Relaxed point defects in Sr2Si5N8 (Pmn21)

Each is one defect in a periodic cell, named by the atoms that it adds and removes. Nearby atoms may have rearranged, and its site needn't be the most stable one. Unless it was free, the lattice is the bulk crystal's, which may come from another functional.

Sr in place of one N atom (N63Si40Sr17, charge -2, atomic moments summing to 0.4 μB), loosely relaxed in r2SCAN:
120
Lattice="0 6.8344 -9.3306 0 6.8344 9.3306 11.4143 6.8344 0" pbc="T T T"
N 5.704 10.742 -8.427
Si 7.154 11.306 -7.598
N 9.992 13.036 -7.641
Si 2.835 7.206 -7.51
N 2.94 8.183 -6.096
N 7.123 10.569 -5.977
N 4.264 10.692 -5.987
Sr 5.677 7.769 -5.919
N 9.977 10.795 -5.885
Sr 11.39 14.401 -5.799
Si 2.841 9.727 -5.511
Si 8.62 9.728 -5.48
Si 0.11 4.057 -4.966
Si 5.694 10.925 -4.98
Sr 2.942 5.967 -4.754
Sr 8.358 12.783 -4.747
N 5.736 12.487 -4.397
N 0.544 5.5 -4.273
N 11.388 9.624 -3.769
N 5.688 9.685 -3.772
N 11.32 16.535 -3.756
N 8.574 9.663 -3.722
N 2.821 9.786 -3.745
N 10.046 13.938 -3.385
Si 9.903 15.553 -3.037
Si 0.106 6.386 -2.907
Si 5.66 6.47 -2.863
N 4.233 7.435 -2.893
Si 10.001 9.035 -2.868
Si 4.242 9.119 -2.937
Si 7.121 9.151 -2.897
Si 5.731 13.308 -2.889
Si 1.368 9.27 -2.836
N 7.133 14.278 -2.816
N 7.017 7.498 -2.684
N 1.266 7.608 -2.576
N 5.547 5.549 -1.403
N 5.68 12.386 -1.449
N 11.382 12.397 -1.41
N 9.698 15.868 -1.378
N 7.097 16.787 -1.375
N 1.417 3.066 -1.348
Sr 2.82 5.969 -1.257
N 4.351 9.85 -1.317
N 9.993 9.853 -1.289
N 7.169 9.958 -1.336
N 1.523 10.078 -1.288
Sr 2.891 12.698 -1.318
Sr 8.715 13.021 -1.185
Sr 8.225 6.086 -0.906
Si 5.746 10.844 -0.855
Si 11.4 10.822 -0.851
Si 0.33 11.396 -0.58
Si 2.796 2.727 -0.297
Si 2.909 9.641 -0.307
Si 8.553 9.653 -0.293
Si 8.415 16.237 -0.311
Sr 0.035 0.631 -0.076
Sr 0.219 7.897 -0.052
Sr 5.528 14.507 -0.066
Sr 5.607 7.745 -0.019
N 2.882 8.07 0.283
N 2.706 14.836 0.3
N 8.404 8.144 0.377
N 7.918 14.851 0.47
N 0.004 4 0.91
N 2.851 4.007 0.889
N 2.945 10.828 0.94
N 5.751 10.83 0.909
N 8.561 10.932 0.871
N 8.574 17.556 0.884
N 0.013 10.528 1.099
N 9.971 13.215 1.562
Si 1.426 4.588 1.74
Si 4.299 4.572 1.715
Si 1.43 11.369 1.69
Si 4.333 11.449 1.742
Si 9.994 11.524 1.681
Si 10.028 18.162 1.7
N 4.324 6.249 1.762
N 7.22 6.162 1.839
Si 2.928 7.235 1.778
Si 8.601 7.201 1.785
Si 7.155 11.363 1.814
N 4.307 13.137 1.786
Si 8.488 14.055 1.841
N 1.524 6.26 1.905
N 1.539 12.995 2.168
N 7.26 12.955 2.284
N 8.662 8.101 3.22
N 3.072 8.152 3.226
N 8.742 15.028 3.239
N 1.405 3.791 3.329
Sr -0.001 7.806 3.31
N 1.452 10.484 3.309
N 7.084 10.465 3.335
N 9.93 10.731 3.295
Sr 5.738 7.765 3.402
N 4.31 10.719 3.356
Si 2.912 9.716 3.792
Si 8.58 9.671 3.768
Si 11.377 10.949 4.29
Si 5.731 10.931 4.377
Sr 2.889 6.05 4.621
Sr 8.425 12.993 4.685
N 11.348 12.559 4.795
N 5.751 12.489 4.972
N 8.575 9.592 5.51
N 5.703 9.677 5.571
N 2.899 9.803 5.564
Si 0.223 6.465 6.366
N 1.554 7.511 6.352
Si 4.271 9.116 6.398
Si 7.146 9.121 6.393
Si 1.465 9.177 6.36
N 4.335 7.446 6.481
N 10.123 14.186 6.703
Sr 9.819 11.396 6.825
N 4.246 9.817 8.035
Si 5.649 10.804 8.464

Si in place of one N atom (N63Si41Sr16, charge +1), loosely relaxed in r2SCAN:
120
Lattice="0 6.8344 -9.3306 0 6.8344 9.3306 11.4143 6.8344 0" pbc="T T T"
N 5.716 10.789 -8.403
N 9.992 13.076 -7.584
Si 2.809 7.234 -7.537
Si 7.118 11.417 -7.544
N 2.668 8.171 -6.096
N 4.332 10.501 -5.983
N 7.149 10.633 -5.955
N 10.002 10.621 -6.007
Sr 11.41 14.516 -5.923
Sr 5.697 7.727 -5.843
Si 2.827 9.727 -5.508
Si 8.576 9.687 -5.521
Si 0 4.049 -4.973
Si 5.719 10.896 -4.948
Sr 2.874 6.041 -4.66
Sr 8.527 12.877 -4.665
N 0.013 5.61 -4.427
N 5.679 12.446 -4.343
N 5.771 9.647 -3.756
N 8.596 9.664 -3.753
N 2.946 9.73 -3.739
Si -0.001 10.436 -3.342
Si 5.707 6.452 -2.857
N 1.418 7.377 -2.867
N 4.308 7.437 -2.855
Si 9.988 9.039 -2.9
Si 4.344 9.116 -2.921
Si 7.173 9.086 -2.908
Si 5.705 13.287 -2.857
Si 11.41 13.256 -2.943
N 9.992 14.219 -2.9
N 7.102 14.274 -2.856
N 7.126 7.41 -2.78
Si 1.601 9.045 -2.811
Si 9.81 15.884 -2.818
N 0.001 11.766 -2.092
N 11.389 12.316 -1.519
N 5.663 5.551 -1.39
N 5.747 12.387 -1.39
N 1.423 3.018 -1.324
N 9.992 9.835 -1.319
N 4.311 9.912 -1.332
N 7.151 9.876 -1.326
N 7.102 16.748 -1.333
Sr 2.905 5.958 -1.207
Sr 2.926 12.741 -1.188
Sr 8.516 12.8 -1.211
N 1.498 9.654 -1.117
N 9.915 16.484 -1.119
Si 11.409 10.787 -0.895
Si 5.735 10.815 -0.84
Si 11.412 17.393 -0.816
Si 2.852 2.744 -0.314
Si 8.558 9.577 -0.314
Si 2.993 9.538 -0.214
Si 8.419 16.372 -0.215
Sr 0 0.849 -0.078
Sr 0.009 7.502 -0.145
Sr 5.8 7.658 0.032
Sr 5.614 14.493 0.034
N 3.257 8.005 0.344
N 8.522 8.033 0.293
N 8.151 14.841 0.345
N 2.876 14.869 0.293
N -0.001 3.959 0.87
N 2.891 4.015 0.856
N 2.881 10.834 0.933
N 5.696 10.791 0.927
N 8.523 10.851 0.855
N 11.412 17.649 0.882
N 8.531 17.669 0.933
Si 1.454 4.633 1.616
N 1.464 6.315 1.554
Si 9.96 11.471 1.615
N 9.951 13.154 1.552
Si 1.429 11.402 1.728
N 1.419 13.073 1.749
Si 9.981 18.239 1.729
Si 4.296 4.502 1.791
Si 2.928 7.188 1.793
Si 8.599 7.235 1.793
Si 7.117 11.338 1.79
Si 4.293 11.42 1.784
Si 8.486 14.025 1.793
N 7.184 6.264 1.937
N 4.228 13.102 1.928
N 4.232 6.141 2.106
N 7.183 12.976 2.107
Sr 0 7.963 3.082
N 2.799 8.132 3.223
N 8.744 8.175 3.231
N 8.621 14.969 3.223
N 1.494 3.994 3.263
N 7.079 10.502 3.346
N 1.408 10.613 3.32
N 9.919 10.833 3.263
N 4.261 10.638 3.374
Sr 5.714 7.727 3.487
Si 2.837 9.686 3.809
Si 8.584 9.73 3.821
Si 0 4.487 4.061
Si 5.692 10.898 4.381
N 0.008 6.086 4.623
Sr 2.924 6.062 4.661
Sr 8.488 12.897 4.661
N 5.736 12.446 4.987
N 11.412 16.4 5.535
N 5.64 9.648 5.573
N 2.815 9.665 5.576
N 8.463 9.737 5.59
Si 0 6.491 6.288
Si 1.422 9.045 6.432
Si 4.238 9.086 6.421
Si 7.067 9.118 6.409
N 4.284 7.409 6.547
N 1.383 7.366 6.738
N 10.022 14.192 6.725
N 4.261 9.873 8.006
Sr 8.483 12.739 8.141
Si 5.676 10.813 8.491

Si in place of one N atom (N63Si41Sr16, charge +3), loosely relaxed in r2SCAN:
120
Lattice="0 6.8344 -9.3306 0 6.8344 9.3306 11.4143 6.8344 0" pbc="T T T"
N 5.714 10.786 -8.445
N 10.09 12.85 -8.127
Si 7.129 11.347 -7.584
N 2.48 8.087 -6.251
N 4.263 10.483 -6.052
N 7.081 10.652 -5.97
N 9.942 10.709 -5.972
Sr 0.011 7.748 -5.579
Si 2.776 9.643 -5.592
Si 8.507 9.735 -5.506
Si 5.637 10.897 -4.984
Si 11.406 10.967 -4.978
Sr 2.972 6.022 -4.699
Sr 8.485 12.855 -4.69
N 5.528 12.45 -4.398
N 11.351 12.486 -4.38
N 0.003 2.887 -3.776
N -0.001 9.646 -3.765
N 2.856 9.672 -3.819
N 5.706 9.659 -3.781
N 8.551 9.819 -3.748
N 1.425 7.41 -2.963
Si 1.449 9.079 -2.964
Si 4.28 9.062 -2.978
N 7.099 14.205 -2.958
Si 9.964 15.929 -2.953
Si 5.766 6.455 -2.912
N 4.317 7.377 -2.943
Si 7.141 9.149 -2.93
Si 9.969 9.211 -2.925
Si 5.649 13.287 -2.912
Si 11.407 13.323 -2.899
N 9.988 14.264 -2.899
N 7.128 7.479 -2.805
N 5.791 5.539 -1.449
N 0.016 5.636 -1.435
N 4.296 9.803 -1.357
N 5.635 12.374 -1.446
N 7.115 16.629 -1.357
N 1.413 3.114 -1.308
Sr 2.878 5.925 -1.336
N 1.454 9.808 -1.338
N 7.148 9.937 -1.34
N 10.002 9.956 -1.312
Sr 2.926 12.831 -1.283
Sr 8.526 12.763 -1.326
N 9.953 16.675 -1.337
Si 0.003 4.099 -0.892
Si 5.687 10.805 -0.882
Si 0.004 10.509 -0.693
Si 2.87 2.814 -0.327
Si 2.908 9.475 -0.332
Si 8.547 9.648 -0.328
Si 8.506 16.315 -0.332
Si 0.003 12.755 -0.087
Sr 5.717 7.627 0.002
Sr 5.694 14.469 0.001
N 2.898 7.915 0.244
N 8.57 8.078 0.224
Sr 11.404 14.343 0.172
N 8.528 14.755 0.246
N 2.858 14.912 0.223
Sr 11.412 8.488 0.589
N -0.001 4.111 0.89
N 2.827 4.053 0.894
N 2.895 10.662 0.924
N 5.699 10.779 0.885
N 8.587 10.885 0.894
N 8.513 17.499 0.924
N 0.002 10.275 1.075
N 1.328 12.855 1.202
Si 8.683 7.174 1.638
Si 2.736 14.009 1.636
Si 4.292 4.538 1.735
Si 1.437 11.148 1.691
Si 4.284 11.341 1.745
Si 7.121 11.371 1.733
Si 9.977 17.976 1.687
Si 1.425 4.642 1.775
Si 2.895 7.212 1.809
Si 9.988 11.477 1.775
Si 8.514 14.045 1.809
N 4.294 6.212 1.926
N 7.335 6.186 1.893
N 4.078 13.014 1.893
N 7.114 13.046 1.911
N 1.457 6.297 1.981
N 9.951 13.132 1.985
N 8.946 8.089 3.079
N 2.903 8.193 3.226
N 8.488 15.023 3.228
N 7.153 10.487 3.28
N 1.397 3.857 3.365
N 4.332 10.646 3.358
N 1.473 10.737 3.372
N 10.019 10.694 3.366
Sr 0 7.747 3.535
Sr 5.68 7.717 3.466
Sr 5.742 14.562 3.455
Si 8.643 9.643 3.74
Si 2.902 9.738 3.827
Si 5.776 10.896 4.345
Si 0.001 4.111 4.428
Sr 2.858 6.023 4.645
Sr 8.557 12.858 4.641
N 5.864 12.453 4.927
N 0.003 5.566 5.247
N 5.71 9.66 5.55
N 8.559 9.675 5.512
N 2.864 9.821 5.585
N 1.463 7.521 6.427
Si 7.136 9.057 6.351
Si 1.447 9.209 6.408
Si 4.275 9.153 6.403
N 9.955 14.357 6.425
Si 0.001 6.721 6.474
N 4.293 7.485 6.539
N 4.266 9.945 7.99
Sr 8.491 12.834 8.056
Si 5.73 10.806 8.449

Si in place of one N atom (N63Si41Sr16, charge +5), loosely relaxed in r2SCAN:
120
Lattice="0 6.8344 -9.3306 0 6.8344 9.3306 11.4143 6.8344 0" pbc="T T T"
N 5.702 10.776 -8.437
N 10.053 12.9 -7.743
Si 7.094 11.374 -7.59
N 2.653 8.104 -6.165
N 4.285 10.556 -6.018
N 7.123 10.645 -5.982
N 9.98 10.555 -5.946
Sr 0.007 7.804 -5.782
Si 2.823 9.682 -5.57
Si 8.495 9.655 -5.493
Si 5.689 10.904 -4.973
Si 11.402 10.924 -4.934
Sr 2.972 6.045 -4.643
Sr 8.495 12.878 -4.601
N 5.669 12.467 -4.405
N 11.301 12.48 -4.409
N 0.01 2.792 -3.78
N -0.001 9.738 -3.767
N 2.86 9.741 -3.8
N 5.715 9.653 -3.774
N 8.545 9.721 -3.749
N 1.412 7.45 -2.981
Si 1.448 9.117 -3.005
Si 4.274 9.101 -2.961
Si 9.966 15.978 -2.981
Si 5.711 6.448 -2.905
N 4.301 7.423 -2.859
Si 7.129 9.082 -2.92
Si 9.958 9.179 -2.914
Si 5.705 13.278 -2.901
Si 11.4 13.351 -2.938
N 7.117 14.25 -2.857
N 7.126 7.408 -2.84
N 10.005 14.322 -2.849
N 0.03 5.634 -1.479
N 1.449 3.165 -1.351
N 5.71 5.528 -1.448
N 4.276 9.866 -1.351
N 9.982 10.002 -1.362
N 5.717 12.352 -1.446
Sr 2.847 5.932 -1.299
N 7.133 9.829 -1.31
N 1.441 9.885 -1.348
Sr 8.537 12.77 -1.262
N 7.132 16.691 -1.343
N 9.959 16.774 -1.348
Sr 8.423 5.959 -1.218
Sr 2.992 12.777 -1.229
Si 0.005 4.111 -0.901
Si 5.717 10.788 -0.873
Si 0.002 10.602 -0.832
Si 2.876 2.793 -0.32
Si 2.909 9.519 -0.331
Si 8.566 9.617 -0.319
Si 8.505 16.367 -0.327
Sr 0.027 1.41 -0.193
Sr 5.626 7.628 -0.01
Sr 11.382 14.354 0.031
Sr 5.751 14.474 -0.025
N 2.87 7.97 0.24
N 8.764 8.056 0.245
N 2.752 14.891 0.237
N 8.592 14.823 0.252
Si 11.398 19.385 0.591
N 2.858 4.021 0.889
N 2.892 10.715 0.92
N 5.708 10.754 0.893
N 8.56 10.845 0.89
N 11.413 10.8 0.861
N 8.513 17.561 0.921
N 0.005 10.733 0.975
N 1.358 12.929 1.533
Si 4.289 4.549 1.739
Si 1.418 4.578 1.715
Si 8.625 7.236 1.709
Si 4.318 11.345 1.747
Si 7.122 11.379 1.725
Si 9.993 11.405 1.724
Si 2.803 14.073 1.704
N 1.425 6.249 1.807
N 7.271 6.221 1.772
Si 2.852 7.19 1.774
Si 1.562 11.2 1.829
N 4.121 13.019 1.839
N 7.118 13.061 1.83
N 9.96 13.075 1.844
Si 8.536 14.022 1.774
Si 9.856 17.999 1.832
N 4.267 6.226 1.911
N 2.794 8.139 3.213
N 8.744 8.094 3.181
N 8.517 14.953 3.224
N 1.418 3.839 3.329
N 4.308 10.599 3.345
N 7.143 10.573 3.313
N 10.008 10.659 3.333
Sr 11.409 14.59 3.29
Sr 5.732 7.728 3.419
N 1.459 10.657 3.414
Sr 5.707 14.561 3.415
Si 2.903 9.665 3.84
Si 8.596 9.681 3.766
Si 0.007 4.121 4.332
Si 5.732 10.896 4.356
Sr 2.95 5.992 4.622
Sr 8.479 12.823 4.642
N 5.727 12.461 4.923
N 0.019 5.674 4.998
N 8.554 9.741 5.535
N 5.71 9.646 5.554
N 2.873 9.714 5.584
Si 0.002 6.755 6.218
Si 4.293 9.087 6.411
Si 7.145 9.094 6.375
Si 1.464 9.176 6.426
N 4.295 7.413 6.513
N 1.404 7.475 6.701
N 9.999 14.306 6.653
N 4.289 9.856 8.007
Si 5.702 10.802 8.456

Si in place of one N atom (N63Si41Sr16, charge -1), loosely relaxed in r2SCAN:
120
Lattice="0 6.8344 -9.3306 0 6.8344 9.3306 11.4143 6.8344 0" pbc="T T T"
N 5.753 10.767 -8.416
Si 2.835 7.238 -7.55
Si 7.15 11.412 -7.589
N 9.964 13.06 -7.501
N 2.814 8.168 -6.095
N 4.332 10.598 -5.979
N 9.997 10.614 -6.007
N 7.146 10.66 -5.984
Sr 0 7.734 -5.92
Sr 5.689 7.72 -5.868
Si 2.877 9.722 -5.479
Si 8.552 9.705 -5.541
Si 0 4.061 -4.985
Si 5.725 10.92 -4.957
Sr 2.844 6.041 -4.673
Sr 8.571 12.875 -4.673
N 0.001 5.609 -4.392
N 5.722 12.469 -4.358
N 5.711 9.656 -3.763
N 8.545 9.714 -3.792
N 0 9.695 -3.746
N 2.875 9.717 -3.719
Si 9.958 9.087 -2.961
Si 0 6.439 -2.903
Si 5.705 6.455 -2.862
N 1.407 7.414 -2.856
Si 1.442 9.093 -2.926
Si 4.282 9.096 -2.907
Si 7.144 9.108 -2.923
Si 5.71 13.29 -2.862
N 10.008 14.248 -2.856
Si 9.972 15.927 -2.926
N 4.296 7.42 -2.81
N 7.111 7.43 -2.812
N 7.119 14.255 -2.809
N 0 5.508 -1.456
N 0 12.268 -1.522
N 1.511 3.078 -1.435
N 5.721 5.534 -1.409
N 9.904 9.912 -1.435
N 5.693 12.368 -1.409
N 1.432 9.807 -1.301
N 4.281 9.874 -1.321
N 7.124 9.877 -1.326
N 9.983 16.641 -1.301
N 7.134 16.709 -1.321
Sr 2.834 5.913 -1.221
Sr 8.581 12.748 -1.221
Sr 2.881 12.785 -1.222
Si 0 3.901 -0.948
Si 0 10.745 -0.875
Si 5.702 10.8 -0.849
Si 2.851 2.766 -0.309
Si 2.872 9.563 -0.302
Si 8.564 9.6 -0.309
Si 8.543 16.398 -0.302
Sr 0 0.618 -0.045
Sr 0.001 7.571 -0.011
Sr 5.717 7.645 0.018
Sr 5.698 14.479 0.018
N 2.946 8.011 0.281
N 8.531 8.034 0.269
N 8.468 14.845 0.281
N 2.883 14.868 0.269
N 2.951 4.031 0.9
N 0 10.764 0.893
N 2.845 10.83 0.892
N 5.661 10.767 0.915
N 8.464 10.866 0.9
N 8.57 17.664 0.891
Si 0 3.195 1.149
Si 1.414 11.387 1.728
Si 4.265 11.412 1.741
Si 10 18.221 1.728
Si 1.522 4.589 1.824
Si 4.349 4.552 1.757
N 1.468 6.277 1.801
Si 2.9 7.209 1.785
Si 8.58 7.238 1.78
Si 7.066 11.387 1.757
Si 9.894 11.424 1.824
N 1.451 13.06 1.829
N 9.946 13.111 1.8
Si 8.515 14.044 1.785
N 4.297 6.228 1.914
N 7.172 6.255 1.856
N 4.243 13.089 1.856
N 7.117 13.062 1.914
N 2.881 8.146 3.222
N 8.601 8.168 3.236
N 8.534 14.981 3.222
N 1.418 10.614 3.323
N 4.268 10.661 3.346
Sr 0 7.738 3.374
N 7.083 10.598 3.351
N 1.547 3.958 3.518
Sr 5.725 7.72 3.463
N 9.868 10.793 3.518
Si 2.862 9.705 3.789
Si 8.538 9.722 3.852
Si 0 4.147 4.397
Si 5.69 10.92 4.373
Sr 2.856 6.057 4.682
Sr 8.557 12.892 4.682
N 0.001 5.726 4.909
N 5.694 12.469 4.972
N 0 9.614 5.523
N 2.87 9.714 5.538
N 5.704 9.656 5.568
N 8.54 9.717 5.612
Si 0 6.458 6.431
Si 1.457 9.087 6.369
Si 4.271 9.108 6.407
Si 7.132 9.097 6.423
N 1.415 7.415 6.549
N 4.303 7.43 6.518
N 10 14.25 6.549
N 4.291 9.876 8.004
Sr 8.534 12.785 8.109
Si 5.713 10.8 8.481

Si in place of one N atom (N63Si41Sr16, charge -3), loosely relaxed in r2SCAN:
120
Lattice="0 6.8344 -9.3306 0 6.8344 9.3306 11.4143 6.8344 0" pbc="T T T"
N 5.699 10.766 -8.441
Si 7.147 11.335 -7.606
N 10.002 13.004 -7.523
N 2.982 8.152 -6.091
N 7.114 10.608 -6.007
N 4.278 10.681 -5.981
N 10.005 10.666 -5.944
Sr 11.38 14.512 -5.84
Si 2.858 9.711 -5.534
Si 8.566 9.716 -5.51
Si 0.102 4.093 -5.001
Si 5.712 10.928 -4.982
Sr 2.864 5.999 -4.732
Sr 8.488 12.802 -4.709
N 0.387 5.605 -4.402
N 5.786 12.479 -4.387
N 5.703 9.676 -3.782
N 2.846 9.775 -3.766
N 11.406 16.501 -3.799
N 0.045 2.949 -3.73
N 8.514 9.852 -3.75
N 10.047 14.138 -3.372
Si 0.038 6.446 -2.968
Si 4.261 9.115 -2.96
Si 9.981 9.189 -3.03
Si 9.927 15.797 -2.965
Si 5.629 6.469 -2.884
N 4.226 7.434 -2.935
Si 7.137 9.143 -2.913
Si 1.412 9.183 -2.889
Si 5.739 13.285 -2.882
N 7.107 14.29 -2.801
N 1.343 7.516 -2.652
N 7.02 7.472 -2.729
N 11.316 12.395 -1.487
N 5.475 5.532 -1.436
N 5.709 12.359 -1.439
N 7.06 16.775 -1.359
N 1.449 3.141 -1.321
Sr 2.801 5.935 -1.261
N 4.382 9.825 -1.332
N 10.023 9.796 -1.349
N 1.589 9.907 -1.3
N 7.181 9.887 -1.317
N 9.676 15.756 -1.276
Sr 2.969 12.763 -1.203
Sr 8.732 13.145 -1.182
Sr 8.033 6.003 -0.905
Si 5.776 10.809 -0.858
Si 11.385 10.835 -0.883
Si 0.519 11.242 -0.644
Si 2.799 2.742 -0.282
Si 2.967 9.578 -0.31
Si 8.604 9.601 -0.315
Si 8.399 16.253 -0.288
Sr 0.006 0.583 -0.079
Sr 5.546 14.512 -0.069
Sr 5.62 7.71 0.01
Sr 0.24 7.825 -0.045
N 2.975 8.023 0.292
N 8.576 8.077 0.328
N 2.734 14.861 0.321
N 7.865 14.882 0.527
N 2.866 4.016 0.896
N 2.947 10.791 0.928
N 5.744 10.763 0.907
N 8.573 10.87 0.877
N 11.398 10.862 0.885
N 8.568 17.567 0.9
N 0.041 10.586 1.016
N 9.928 13.223 1.583
Si 1.419 4.581 1.727
Si 4.304 4.569 1.733
Si 1.462 11.356 1.714
Si 4.337 11.417 1.738
Si 9.981 11.525 1.696
N 4.314 13.104 1.738
Si 10.028 18.149 1.692
N 4.332 6.237 1.83
N 7.212 6.198 1.793
N 1.504 6.26 1.823
Si 2.928 7.203 1.795
Si 8.631 7.191 1.78
Si 7.154 11.3 1.803
Si 2.861 14.036 1.815
Si 8.422 14.034 1.875
N 1.544 13 2.094
N 7.229 12.888 2.258
N 3.028 8.126 3.238
N 8.669 8.12 3.2
N 1.412 3.736 3.281
N 7.06 10.418 3.329
N 1.457 10.505 3.303
N 9.944 10.774 3.343
N 8.565 14.98 3.294
Sr 5.76 7.728 3.434
N 4.281 10.703 3.366
Sr 5.738 14.539 3.434
Sr 11.272 14.648 3.369
Si 2.889 9.682 3.806
Si 8.582 9.675 3.795
Si 0.02 4.134 4.34
Si 5.714 10.893 4.373
N 0.292 5.745 4.724
Sr 2.828 6.048 4.672
Sr 8.475 12.787 4.827
N 5.771 12.44 4.987
N 8.535 9.664 5.523
N 5.673 9.646 5.572
N 2.856 9.699 5.576
N 10.009 14.427 5.901
Si 11.323 13.38 6.227
Si 1.419 9.148 6.442
Si 4.254 9.069 6.401
Si 7.144 9.133 6.403
N 4.302 7.393 6.48
N 1.324 7.475 6.672
Si 10.3 11.827 7.41
N 4.235 9.791 8.027
Si 5.618 10.789 8.454

Si in place of one N atom (N63Si41Sr16, charge +2, atomic moments summing to 0.5 μB), loosely relaxed in r2SCAN:
120
Lattice="0 6.8344 -9.3306 0 6.8344 9.3306 11.4143 6.8344 0" pbc="T T T"
N 5.721 10.775 -8.444
N 10.085 12.873 -7.942
Si 7.13 11.346 -7.577
N 2.522 8.068 -6.2
N 4.267 10.494 -6.057
N 7.089 10.644 -5.962
N 9.948 10.662 -5.943
Si 2.786 9.642 -5.598
Sr 0.012 7.711 -5.543
Si 8.506 9.71 -5.492
Si 5.642 10.892 -4.984
Si 11.404 10.936 -4.942
Sr 2.978 6.003 -4.685
Sr 8.484 12.833 -4.673
N 5.541 12.445 -4.396
N 11.338 12.468 -4.359
N -0.001 9.715 -3.785
N 2.852 9.701 -3.823
N 5.705 9.651 -3.782
N 0.004 2.857 -3.749
N 8.553 9.777 -3.738
N 1.406 7.45 -2.953
Si 1.436 9.13 -2.962
Si 4.27 9.072 -2.978
N 7.103 14.213 -2.961
Si 5.762 6.448 -2.906
N 4.316 7.384 -2.939
Si 7.139 9.13 -2.925
Si 9.976 9.13 -2.924
Si 5.655 13.281 -2.907
Si 11.405 13.33 -2.889
N 10.009 14.309 -2.874
Si 9.978 15.983 -2.949
N 7.128 7.461 -2.791
N 0.022 5.6 -1.461
N 5.762 5.536 -1.446
N 4.285 9.824 -1.363
N 5.67 12.37 -1.445
N 7.124 16.645 -1.361
N 1.416 3.055 -1.31
Sr 2.878 5.937 -1.319
N 1.44 9.864 -1.335
N 7.135 9.906 -1.333
N 9.998 9.901 -1.314
Sr 8.524 12.777 -1.309
Sr 2.819 12.855 -1.285
N 9.965 16.737 -1.334
Si 0.003 4.05 -0.923
Si 5.686 10.802 -0.882
Si 0.004 10.644 -0.692
Si 2.871 2.787 -0.328
Si 2.894 9.511 -0.335
Si 8.546 9.621 -0.329
Si 8.52 16.352 -0.334
Sr 5.744 7.624 0.004
Sr 5.662 14.465 -0.002
Si 0.001 12.883 0.061
Sr 11.402 14.392 0.109
N 2.903 7.946 0.229
N 8.532 14.789 0.233
N 8.544 8.068 0.275
N 2.892 14.902 0.273
N -0.001 4.161 0.849
N 2.838 4.056 0.863
Sr 11.404 8.588 0.859
N 2.881 10.687 0.933
N 5.692 10.769 0.886
N 8.576 10.889 0.863
N 8.527 17.527 0.932
N 0.003 10.306 1.082
N 1.334 12.879 1.375
Si 4.294 4.538 1.721
Si 1.434 4.66 1.727
Si 8.661 7.156 1.689
Si 1.428 11.159 1.733
Si 7.118 11.373 1.717
Si 9.979 11.493 1.729
Si 2.758 13.991 1.684
Si 9.985 17.986 1.731
Si 2.903 7.223 1.785
Si 4.282 11.338 1.752
Si 8.505 14.057 1.784
N 4.294 6.213 1.895
N 7.295 6.184 1.915
N 1.465 6.312 1.917
N 4.115 13.01 1.921
N 7.112 13.049 1.872
N 9.942 13.144 1.926
N 8.899 8.068 3.136
N 2.924 8.184 3.213
N 8.461 15.01 3.216
N 1.404 3.812 3.285
N 7.151 10.502 3.275
N 10.014 10.645 3.285
N 4.326 10.635 3.365
N 1.466 10.699 3.402
Sr 5.738 14.549 3.447
Sr 5.685 7.706 3.457
Sr 0.002 7.781 3.466
Si 8.632 9.643 3.735
Si 2.901 9.716 3.84
Si 0.001 4.117 4.319
Si 5.771 10.891 4.345
Sr 2.834 6.02 4.616
Sr 8.584 12.855 4.621
N -0.001 5.665 4.896
N 5.845 12.449 4.929
N 5.712 9.652 5.549
N 8.564 9.705 5.51
N 2.863 9.781 5.595
Si 0.005 6.546 6.363
N 1.445 7.448 6.37
Si 1.443 9.128 6.407
Si 4.279 9.136 6.408
Si 7.146 9.066 6.35
N 9.979 14.283 6.374
N 4.296 7.469 6.557
N 4.276 9.919 7.996
Sr 8.599 12.854 8.049
Si 5.731 10.803 8.45
